Relaxed crystal structures

Ir6In2B (Fm-3m), relaxed in r2SCAN:
{"group": "Fm-3m", "cell": {"a": 8.073}, "sites": [["B", "4a", 0, 0, 0], ["In", "8c", 0.25, 0.25, 0.25], ["Ir", "24e", 0.2584, 0, 0]]}

HfIr12In3B2 (P-4m2), relaxed in r2SCAN:
{"group": "P-4m2", "cell": {"a": 5.704, "c": 8.062}, "sites": [["Hf", "1a", 0, 0, 0], ["In", "1b", 0.5, 0.5, 0], ["In", "1c", 0.5, 0.5, 0.5], ["In", "1d", 0, 0, 0.5], ["B", "2g", 0, 0.5, 0.252], ["Ir", "2g", 0, 0.5, 0.5098], ["Ir", "2g", 0, 0.5, 0.9932], ["Ir", "8l", 0.256, 0.2397, 0.2472]]}

TaIr12In3B2 (P-4m2), relaxed in r2SCAN:
{"group": "P-4m2", "cell": {"a": 5.691, "c": 8.036}, "sites": [["Ta", "1a", 0, 0, 0], ["In", "1b", 0.5, 0.5, 0], ["In", "1c", 0.5, 0.5, 0.5], ["In", "1d", 0, 0, 0.5], ["B", "2g", 0, 0.5, 0.2543], ["Ir", "2g", 0, 0.5, 0.5113], ["Ir", "2g", 0, 0.5, 0.9945], ["Ir", "8l", 0.2533, 0.2376, 0.2433]]}

WIr12In3B2 (P-4m2), relaxed in r2SCAN:
{"group": "P-4m2", "cell": {"a": 5.681, "c": 8.021}, "sites": [["W", "1a", 0, 0, 0], ["In", "1b", 0.5, 0.5, 0], ["In", "1c", 0.5, 0.5, 0.5], ["In", "1d", 0, 0, 0.5], ["B", "2g", 0, 0.5, 0.2558], ["Ir", "2g", 0, 0.5, 0.5121], ["Ir", "2g", 0, 0.5, 0.995], ["Ir", "8l", 0.2515, 0.2361, 0.2408]]}

Ir3InB2 (P-62m), relaxed in r2SCAN:
{"group": "P-62m", "cell": {"a": 5.6, "c": 2.868}, "sites": [["In", "1a", 0, 0, 0], ["B", "2c", "1/3", "2/3", 0], ["Ir", "3g", 0.4331, 0, 0.5]]}

Ta2Os3In (P-3m1), relaxed in r2SCAN:
{"group": "P-3m1", "cell": {"a": 4.492, "c": 5.521}, "sites": [["In", "1a", 0, 0, 0], ["Os", "1b", 0, 0, 0.5], ["Ta", "2d", "1/3", "2/3", 0.67], ["Os", "2d", "1/3", "2/3", 0.174]]}

Ta2Re2OsIn (P-3m1), relaxed in r2SCAN:
{"group": "P-3m1", "cell": {"a": 4.529, "c": 5.514}, "sites": [["In", "1a", 0, 0, 0], ["Os", "1b", 0, 0, 0.5], ["Ta", "2d", "1/3", "2/3", 0.6742], ["Re", "2d", "1/3", "2/3", 0.1825]]}

TaIr12In3B2 (Pn-3m), relaxed in r2SCAN:
{"group": "Pn-3m", "origin": 2, "cell": {"a": 8.044}, "sites": [["Ta", "2a", 0.25, 0.25, 0.25], ["In", "6d", 0.25, 0.75, 0.75], ["B", "4b", 0, 0, 0], ["Ir", "24k", 0.0043, 0.0043, 0.2579]]}

TaIr12In3B2 (R3m), relaxed in r2SCAN:
{"group": "R3m", "cell": {"a": 5.691, "c": 27.833}, "sites": [["Ta", "3a", 0, 0, 0.0005], ["In", "3a", 0, 0, 0.2496], ["In", "3a", 0, 0, 0.5], ["In", "3a", 0, 0, 0.7515], ["B", "3a", 0, 0, 0.126], ["B", "3a", 0, 0, 0.6252], ["Ir", "9b", 0.1686, 0.8314, 0.0803], ["Ir", "9b", 0.828, 0.172, 0.1689], ["Ir", "9b", 0.1749, 0.8251, 0.5844], ["Ir", "9b", 0.828, 0.172, 0.6681]]}
